Relaxed structures: Fm-3m Au(111) on Fd-3m Fe3O4(111)

4 cells of Au(111) on 1 of Fe3O4(111), with [01-1] along [10-1]; the film is strained by +1.3% and +1.3% in the plane and −1.8% along its normal. The learned potential PET-MAD placed the film on the substrate, for up to three pairs of terminations. DFT then relaxed up to 6 Å on each side of the interface, with the rest of the substrate held and the rest of the film rigid, and the same atoms of each slab alone.

The interface (Au20Fe18O24), relaxed in r2SCAN+rVV10:
62
Lattice="5.8903 0 0 -2.9452 5.1012 0 0 0 38.4" pbc="T T F"
Fe 0 3.401 6.66
O 0 1.636 7.284
O 2.945 1.7 7.329
O -1.528 4.283 7.284
O 1.528 4.283 7.284
Fe 1.473 0.85 8.463
Fe 4.418 0.85 8.463
Fe 2.945 3.401 8.463
O 0 0 9.598
O 2.945 0.064 9.643
O 1.528 2.518 9.643
O 4.362 2.518 9.643
Fe 0 3.401 10.267
Fe 2.945 1.7 10.868
Fe 0 0 11.469
O 1.528 0.882 12.093
O 4.362 0.882 12.093
O 2.945 3.337 12.093
O 0 3.401 12.139
Fe 2.945 0 13.273
Fe -1.473 2.551 13.273
Fe 1.473 2.551 13.273
O 2.945 1.7 14.407
O 0 1.765 14.453
O -1.417 4.219 14.453
O 1.417 4.219 14.453
Fe 0 0 15.099
Fe 0.001 3.4 15.638
Fe 2.945 1.701 16.287
O -1.415 2.584 16.874
O 1.415 2.584 16.874
O 0.001 5.035 16.874
O 0.001 0 16.983
Fe 0.001 1.729 18.11
Fe -1.441 4.233 18.095
Fe 1.449 4.236 18.111
O 0.001 3.4 19.085
O 4.45 0.832 19.227
O 1.419 0.812 19.254
O 2.951 3.468 19.256
Fe 2.94 1.704 19.977
Fe 5.867 0.016 20.414
Au -0.01 3.412 22.297
Au 1.494 0.886 22.357
Au 4.369 0.884 22.352
Au 2.93 3.372 22.36
Au -0.004 1.714 24.7
Au 2.941 1.709 24.73
Au -1.471 4.257 24.695
Au 1.465 4.257 24.7
Au 0.006 0.004 27.018
Au 2.951 0.004 27.018
Au -1.467 2.554 27.018
Au 1.478 2.554 27.018
Au 1.482 0.852 29.342
Au 4.427 0.852 29.342
Au 0.009 3.403 29.342
Au 2.954 3.403 29.342
Au 0.009 1.704 31.718
Au 2.954 1.704 31.718
Au -1.464 4.255 31.718
Au 1.481 4.255 31.718

The strained slab of Fm-3m Au(111) alone (Au20), relaxed in r2SCAN+rVV10:
20
Lattice="5.8903 0 0 -2.9452 5.1012 0 0 0 23.04" pbc="T T F"
Au 1.49 0.85 6.869
Au 4.435 0.85 6.869
Au 0.018 3.401 6.869
Au 2.963 3.401 6.869
Au 0.004 1.708 9.213
Au 2.95 1.708 9.213
Au -1.468 4.259 9.213
Au 1.477 4.259 9.213
Au 0.008 0.007 11.52
Au 2.953 0.007 11.52
Au -1.465 2.558 11.52
Au 1.48 2.558 11.52
Au 1.484 0.856 13.845
Au 4.429 0.856 13.845
Au 0.011 3.406 13.845
Au 2.956 3.406 13.845
Au 0.01 1.708 16.221
Au 2.956 1.708 16.221
Au -1.462 4.258 16.221
Au 1.483 4.258 16.221
